Relaxed point defects in SrFSGe (R-3m)

Each is one defect in a periodic cell, named by the atoms that it adds and removes. Nearby atoms may have rearranged, and its site needn't be the most stable one. Unless it was free, the lattice is the bulk crystal's, which may come from another functional.

One interstitial Ge atom (F32Ge33S32Sr32, charge +2), relaxed in r2SCAN:
129
Lattice="8.4034 -4.8517 -11.7747 0 9.7035 -11.7747 8.4034 4.8517 11.7747" pbc="T T T"
S 8.459 4.876 -20.237
Ge 8.378 4.824 -18.012
Ge 8.393 2.414 -17.288
Ge 6.294 6.063 -17.285
Ge 10.448 6.044 -17.224
S 8.418 2.438 -15.067
S 6.32 6.072 -15.064
S 10.525 6.077 -15.018
Sr 8.403 0.003 -13.444
Sr 6.308 3.64 -13.434
Sr 10.502 3.64 -13.416
Sr 4.205 7.273 -13.442
Sr 8.406 7.271 -13.414
Sr 12.61 7.278 -13.377
F 8.42 -2.435 -12.601
F 6.324 1.203 -12.579
F 10.521 1.207 -12.6
F 12.609 4.844 -12.56
F 4.206 4.871 -12.579
F 8.412 4.853 -12.568
F 2.102 8.506 -12.6
F 6.309 8.503 -12.6
F 10.502 8.494 -12.558
F 14.718 8.494 -12.56
F 8.466 -0.034 -10.929
F 6.312 3.636 -10.943
F 10.515 3.613 -10.934
F 4.21 7.332 -10.93
F 8.397 7.285 -10.934
F 12.615 7.275 -10.914
Sr 8.418 -2.444 -10.129
Sr 6.313 1.21 -10.103
Sr 10.529 1.214 -10.129
Sr 4.211 4.848 -10.101
Sr 8.404 4.841 -10.083
Sr 12.615 4.842 -10.072
Sr 2.097 8.494 -10.128
Sr 6.325 8.492 -10.129
Sr 10.509 8.49 -10.07
Sr 14.723 8.491 -10.072
S 6.369 -1.223 -8.472
S 4.214 2.421 -8.491
S 8.447 2.378 -8.474
S 12.614 2.369 -8.463
S 2.127 6.108 -8.478
S 6.296 6.107 -8.474
S 10.504 6.054 -8.46
S 14.728 6.055 -8.463
S 8.368 9.726 -8.461
S 12.618 9.713 -8.46
S 10.687 -1.315 -8.408
S 4.21 9.869 -8.422
Ge 6.276 -1.233 -6.252
Ge 4.205 2.425 -6.271
Ge 8.407 2.46 -6.253
Ge 2.075 6.042 -6.256
Ge 6.337 6.049 -6.252
Ge 12.614 2.462 -6.238
Ge 10.522 6.06 -6.237
Ge 14.706 6.063 -6.239
Ge 8.457 9.672 -6.237
Ge 12.619 9.689 -6.237
Ge 10.401 -1.153 -6.085
Ge 4.206 9.592 -6.088
Ge 4.199 0.008 -5.562
Ge 2.104 3.64 -5.562
Ge 6.297 3.64 -5.56
Ge 8.292 0.068 -5.523
Ge 12.598 0.062 -5.45
Ge 10.503 3.651 -5.509
Ge 14.712 3.655 -5.512
Ge 4.196 7.155 -5.525
Ge 8.418 7.261 -5.511
Ge 12.609 7.277 -5.509
Ge 6.372 10.878 -5.451
Ge 10.528 10.914 -5.509
S 4.205 -0.035 -3.339
S 8.467 -0.034 -3.31
S 10.509 3.624 -3.289
S 14.706 3.624 -3.291
S 2.072 3.657 -3.339
S 6.336 3.657 -3.338
S 8.396 7.289 -3.29
S 12.608 7.278 -3.285
S 4.206 7.351 -3.311
S 10.494 10.921 -3.289
S 12.609 -0.02 -3.243
S 6.289 10.927 -3.246
Sr 2.07 1.194 -1.778
Sr 6.342 1.192 -1.777
Sr 4.204 4.893 -1.778
Sr 12.61 4.85 -1.66
Sr 8.411 4.855 -1.668
Sr 10.508 8.491 -1.658
Sr 10.513 1.218 -1.639
Sr 14.707 1.218 -1.642
Sr 6.312 8.492 -1.642
Sr 8.411 12.124 -1.641
F 4.208 2.426 -1.035
F 8.397 2.416 -0.825
F 12.611 2.42 -0.794
F 6.292 6.06 -0.826
F 10.493 6.054 -0.804
F 8.404 9.705 -0.795
F 2.149 1.235 0.751
F 6.278 1.229 0.752
F 10.497 1.219 0.841
F 14.737 1.221 0.84
F 4.209 4.805 0.751
F 8.363 4.82 0.845
F 12.616 4.847 0.831
F 6.309 8.468 0.839
F 10.513 8.487 0.831
F 8.429 12.138 0.839
Sr 4.217 2.421 1.297
Sr 8.416 2.409 1.647
Sr 6.299 6.07 1.646
Sr 12.618 2.433 1.69
Sr 10.515 6.061 1.673
Sr 8.422 9.694 1.689
S 10.467 3.627 3.302
S 8.383 7.236 3.298
S 6.165 3.552 3.352
Ge 4.224 2.415 4.417
Ge 10.535 3.616 5.524
Ge 8.411 7.312 5.52
Ge 6.403 3.689 5.686
Ge 8.508 4.922 6.249
S 8.346 4.816 8.463

One interstitial F atom (F33Ge32S32Sr32, charge -1), relaxed in r2SCAN:
129
Lattice="8.4034 -4.8517 -11.7747 0 9.7035 -11.7747 8.4034 4.8517 11.7747" pbc="T T T"
S 8.455 4.83 -20.253
Ge 8.412 4.85 -18.025
Ge 8.406 2.43 -17.307
Ge 6.3 6.067 -17.299
Ge 10.505 6.064 -17.303
S 8.394 2.424 -15.073
S 6.267 6.089 -15.072
S 10.522 6.054 -15.072
Sr 8.43 7.263 -13.46
Sr 8.411 -0.016 -13.449
Sr 10.496 3.635 -13.436
Sr 6.29 3.656 -13.45
Sr 12.604 7.286 -13.436
Sr 4.202 7.394 -13.352
F 8.38 -2.414 -12.592
F 6.301 1.212 -12.597
F 10.496 1.218 -12.59
F 4.201 4.827 -12.592
F 8.404 4.842 -12.59
F 12.603 4.851 -12.582
F 1.966 8.421 -12.644
F 6.433 8.414 -12.644
F 10.514 8.495 -12.59
F 14.696 8.494 -12.589
F 4.202 9.689 -11.674
F 8.404 0.009 -10.955
F 6.315 3.626 -10.956
F 10.507 3.636 -10.95
F 8.416 7.271 -10.961
F 4.203 7.093 -10.919
F 12.61 7.276 -10.95
Sr 2.231 8.557 -10.205
Sr 6.185 8.558 -10.205
Sr 8.374 -2.409 -10.084
Sr 6.314 1.213 -10.108
Sr 10.522 1.187 -10.098
Sr 4.206 4.807 -10.085
Sr 12.609 4.849 -10.098
Sr 8.395 4.87 -10.098
Sr 10.484 8.489 -10.098
Sr 14.736 8.488 -10.097
S 6.283 -1.201 -8.467
S 10.548 -1.246 -8.476
S 4.208 2.391 -8.468
S 8.419 2.427 -8.477
S 12.611 2.427 -8.47
S 2.113 6.107 -8.477
S 6.3 6.107 -8.477
S 10.513 6.059 -8.469
S 14.707 6.058 -8.469
S 8.365 9.683 -8.477
S 12.611 9.69 -8.476
S 4.209 9.699 -8.416
Ge 2.107 6.064 -6.25
Ge 8.404 9.703 -6.25
Ge 6.303 -1.213 -6.236
Ge 10.511 -1.218 -6.249
Ge 4.208 2.417 -6.237
Ge 8.405 2.421 -6.244
Ge 12.61 2.42 -6.238
Ge 6.304 6.065 -6.25
Ge 10.505 6.065 -6.238
Ge 14.713 6.064 -6.237
Ge 4.206 9.701 -6.208
Ge 12.61 9.707 -6.243
Ge 4.2 0.001 -5.544
Ge 8.4 0.001 -5.526
Ge 12.603 -0.004 -5.531
Ge 2.101 3.639 -5.526
Ge 6.3 3.639 -5.526
Ge 10.5 3.64 -5.538
Ge 14.706 3.639 -5.538
Ge 4.198 7.284 -5.528
Ge 8.394 7.284 -5.532
Ge 12.602 7.282 -5.538
Ge 6.295 10.916 -5.527
Ge 10.502 10.919 -5.525
S 4.2 0.004 -3.331
S 8.368 0.019 -3.298
S 12.604 0.008 -3.298
S 2.101 3.602 -3.298
S 6.3 3.602 -3.298
S 10.509 3.644 -3.307
S 14.698 3.643 -3.306
S 4.199 7.299 -3.297
S 8.407 7.277 -3.299
S 12.602 7.273 -3.306
S 6.281 10.907 -3.296
S 10.537 10.941 -3.297
Sr 10.485 1.215 -1.675
Sr 14.724 1.214 -1.674
Sr 8.395 4.837 -1.675
Sr 4.201 4.88 -1.684
Sr 12.605 4.853 -1.675
Sr 6.306 8.487 -1.662
Sr 10.513 8.508 -1.675
Sr 8.376 12.114 -1.684
Sr 2.193 1.158 -1.581
Sr 6.208 1.16 -1.582
F 4.204 2.571 -0.869
F 8.423 2.438 -0.819
F 12.605 2.427 -0.821
F 6.31 6.071 -0.815
F 10.505 6.064 -0.822
F 8.401 9.693 -0.815
F 10.521 1.21 0.819
F 14.698 1.208 0.82
F 12.611 4.849 0.811
F 4.207 4.857 0.814
F 8.413 4.861 0.819
F 6.307 8.488 0.824
F 10.5 8.477 0.819
F 8.401 12.121 0.815
F 1.955 1.308 0.854
F 6.459 1.298 0.853
Sr 4.206 2.28 1.571
Sr 8.442 2.443 1.689
Sr 12.61 2.416 1.667
Sr 6.296 6.039 1.677
Sr 10.504 6.064 1.667
Sr 8.421 9.721 1.677
S 6.271 3.606 3.298
S 10.535 3.648 3.306
S 8.401 7.277 3.299
Ge 6.306 3.633 5.525
Ge 10.514 3.638 5.537
Ge 8.414 7.272 5.532
Ge 8.403 4.852 6.248
S 8.434 4.87 8.476
